Relaxed structures: Pm-3m BaMoO3(100) on Pm-3m BaNbO3(100)

1 cell of BaMoO3(100) on 1 of BaNbO3(100), with [001] along [010]; the film is strained by +1.4% and +1.4% in the plane and −0.8% along its normal. The learned potential PET-MAD placed the film on the substrate, for up to three pairs of terminations. DFT then relaxed up to 6 Å on each side of the interface, with the rest of the substrate held and the rest of the film rigid, and the same atoms of each slab alone.

The interface (6 Ba, 3 Mo, 3 Nb and 18 O atoms), relaxed in r2SCAN+rVV10:
30
Lattice="4.0871 0 0 0 4.0871 0 0 0 35.84" pbc="T T F"
O 2.041 2.039 6.806
Ba 0.006 4.086 6.891
O 0 2.042 8.819
Nb 2.043 2.041 8.819
O 2.045 4.084 8.819
O 2.043 2.043 10.87
Ba 4.085 4.083 10.905
O 0 2.042 12.884
Nb 2.046 2.042 12.933
O 2.046 4.086 12.886
O 2.031 2.043 14.911
Ba 0.013 4.084 15.009
O 2.09 0.003 16.877
O 0.031 2.045 16.914
Nb 2.048 2.032 17.059
Mo 0.388 2.045 19.008
O 0.357 0.001 19.089
O 2.425 2.043 19.085
Ba 2.432 0 20.972
O 0.432 2.044 21.08
Mo 0.411 2.044 23.049
O 0.409 0.001 23.061
O 2.457 2.044 23.058
O 0.413 2.046 25.025
Ba 2.452 4.086 25.008
Mo 0.412 2.043 27.041
O 2.457 2.043 27.055
O 0.414 4.086 27.056
Ba 2.457 4.086 28.916
O 0.413 2.041 29.026

The strained slab of Pm-3m BaMoO3(100) alone (3 Ba, 3 Mo and 9 O atoms), relaxed in r2SCAN+rVV10:
15
Lattice="4.0871 0 0 0 4.0871 0 0 0 23.04" pbc="T T F"
O 0.426 0 6.547
O 2.469 2.044 6.547
Mo 0.426 2.043 6.608
Ba 2.469 4.087 8.42
O 0.426 2.043 8.56
O 0.425 0 10.54
Mo 0.425 2.043 10.547
O 2.469 2.043 10.54
O 0.427 2.045 12.509
Ba 2.466 4.085 12.492
Mo 0.425 2.042 14.525
O 2.471 2.042 14.539
O 0.428 4.085 14.54
Ba 2.471 4.085 16.4
O 0.426 2.04 16.51

The interface (6 Ba, 3 Mo, 3 Nb and 18 O atoms), relaxed in r2SCAN+rVV10:
30
Lattice="4.0871 0 0 0 4.0871 0 0 0 35.84" pbc="T T F"
O 0.001 2.045 6.831
O 2.042 4.086 6.83
Nb 2.044 2.044 6.899
O 2.045 2.043 8.836
Ba 4.085 4.085 8.793
O 2.046 0 10.892
O 0.002 2.044 10.893
Nb 2.045 2.043 10.898
Ba 0.002 0 12.934
O 2.045 2.044 12.964
O 2.045 0.001 14.971
O 0.001 2.044 14.971
Nb 2.045 2.044 14.98
Ba 0.001 0.001 17.021
O 2.045 2.044 16.976
O 2.044 0.001 19.026
O 0.001 2.045 19.026
Mo 2.044 2.045 19.031
Ba 0 0.002 21.047
O 2.044 2.045 21.077
O 2.044 0.002 23.064
O 0.001 2.045 23.064
Mo 2.044 2.045 23.07
O 2.046 2.047 25.042
Ba 4.085 4.087 25.024
O 2.047 0 27.073
O 0.002 2.044 27.072
Mo 2.044 2.044 27.058
Ba 0.002 0 28.933
O 2.045 2.042 29.042

The slab of Pm-3m BaNbO3(100) alone (3 Ba, 3 Nb and 9 O atoms), relaxed in r2SCAN+rVV10:
15
Lattice="4.0871 0 0 0 4.0871 0 0 0 24" pbc="T T F"
O 0.001 2.045 6.911
O 2.042 4.086 6.909
Nb 2.044 2.044 6.979
O 2.045 2.043 8.915
Ba 4.085 4.085 8.872
O 2.046 0 10.972
O 0.002 2.044 10.973
Nb 2.045 2.043 10.978
Ba 0.002 4.087 12.965
O 2.045 2.043 13.051
O 2.045 0 15.078
O 0.002 2.043 15.078
Nb 2.045 2.043 15.075
Ba 0.002 0 16.998
O 2.045 2.043 17.048

The interface (6 Ba, 3 Mo, 3 Nb and 18 O atoms), relaxed in r2SCAN+rVV10:
30
Lattice="4.0871 0 0 0 4.0871 0 0 0 35.84" pbc="T T F"
O 2.041 2.039 6.8
Ba 0.006 4.086 6.885
O 0 2.042 8.813
Nb 2.043 2.041 8.814
O 2.045 4.084 8.813
O 2.043 2.043 10.865
Ba 4.085 4.083 10.899
Nb 2.042 2.042 12.92
O 4.086 2.042 12.916
O 2.042 4.086 12.916
O 2.043 2.042 14.972
Ba 4.086 4.086 14.964
Nb 2.043 2.043 17.001
O 4.086 2.043 16.991
O 2.043 4.086 16.991
O 2.043 2.043 19.006
Ba 4.086 4.087 19.041
O 4.086 2.043 21.044
O 2.043 4.086 21.044
Mo 2.043 2.043 21.054
O 2.043 2.042 23.085
Ba 4.086 4.087 23.066
Mo 2.042 2.043 25.046
O 0 2.044 25.052
O 2.046 4.085 25.052
O 2.046 2.04 27.047
Ba 4.083 0.001 27.129
O 0.002 2.044 29.048
Mo 2.041 2.051 28.964
O 2.044 4.081 29.049

The strained slab of Pm-3m BaMoO3(100) alone (3 Ba, 3 Mo and 9 O atoms), relaxed in r2SCAN+rVV10:
15
Lattice="4.0871 0 0 0 4.0871 0 0 0 23.04" pbc="T T F"
O 2.042 2.048 6.485
Ba 4.084 0.005 6.603
O 2.041 0.005 8.499
Mo 2.041 2.049 8.495
O 4.085 2.049 8.499
Ba 4.084 0.005 10.542
O 2.041 2.049 10.549
O 2.044 0.005 12.51
Mo 2.04 2.049 12.503
O 4.085 2.05 12.509
O 2.044 2.047 14.505
Ba 4.081 0.007 14.586
Mo 2.038 2.058 16.421
O 2.042 0.001 16.507
O 4.087 2.051 16.506
